Relaxed point defects in Ti5AlSb3 (Pnma)

Each is one defect in a periodic cell, named by the atoms that it adds and removes. Nearby atoms may have rearranged, and its site needn't be the most stable one. Unless it was free, the lattice is the bulk crystal's, which may come from another functional.

One interstitial O atom (Al8OSb24Ti40), relaxed in r2SCAN with the lattice free:
73
Lattice="-7.081 -0.0156 7.1005 -7.0592 13.4783 -0.0081 -14.146 26.9508 -14.2448" pbc="T T T"
Ti -17.383 32.463 -12.917
Sb -21.64 37.068 -11.476
Sb -19.188 34.256 -10.968
Ti -16.348 30.307 -10.607
Sb -16.084 27.49 -10.41
Ti -18.545 28.658 -9.554
Ti -18.618 31.973 -9.595
Al -23.598 37.049 -9.596
Ti -21.487 35.083 -9.377
Ti -14.419 25.519 -9.318
Ti -17.975 25.574 -8.524
Al -12.953 23.548 -8.283
Ti -15.072 28.7 -8.172
Ti -22.129 31.923 -8.25
Sb -17.247 30.342 -7.826
Sb -12.601 19.637 -7.386
Sb -19.673 27.508 -7.387
Ti -19.934 30.312 -7.173
Ti -15.424 23.563 -7.133
Sb -15.708 26.373 -6.862
Sb -22.71 34.248 -6.946
Sb -18.101 23.564 -6.429
Ti -13.179 21.929 -6.091
Ti -20.299 25.195 -6.148
Al -22.429 30.345 -6.005
Ti -10.303 18.879 -5.741
Ti -17.364 28.333 -5.722
Ti -13.852 18.812 -4.955
Ti -20.917 28.408 -4.972
Al -11.755 16.873 -4.721
Ti -16.738 21.891 -4.71
Ti -16.744 25.205 -4.635
Sb -14.562 23.543 -4.351
Sb -12.138 20.771 -3.872
Sb -19.22 26.406 -3.948
Ti -18.972 23.581 -3.652
Ti -9.31 16.839 -3.52
Sb -9.018 14.007 -3.265
Sb -16.138 19.641 -3.321
Sb -13.69 16.844 -2.827
Ti -11.492 15.204 -2.562
Ti -11.513 18.507 -2.531
Al -16.498 23.494 -2.495
Ti -7.362 11.999 -2.214
Ti -14.405 21.565 -2.211
Ti -10.87 11.996 -1.519
Ti -17.958 21.538 -1.4
Al -5.871 10.067 -1.16
Ti -15.104 18.485 -1.102
Ti -8.003 15.216 -1.02
Sb -10.174 16.87 -0.753
Sb -12.731 13.797 -0.614
Sb -5.545 6.162 -0.313
Ti -8.356 10.084 -0.019
Ti -12.847 16.779 -0.018
Sb -8.655 12.883 0.199
Sb -15.658 20.765 0.246
Sb -11.035 10.107 0.691
Ti -13.236 11.747 1.043
Ti -6.108 8.439 1.052
Al -15.298 16.865 1.127
Ti -10.3 14.817 1.433
O -12.184 15.614 1.492
Ti -13.94 14.671 1.92
Ti -6.822 5.454 2.158
Al -4.556 3.555 2.461
Ti -9.676 8.456 2.452
Ti -9.69 11.772 2.457
Sb -12.168 12.912 3.286
Ti -11.905 10.095 3.469
Sb -9.071 6.187 3.819
Sb -6.632 3.3 4.226
Ti -10.876 8.067 5.685
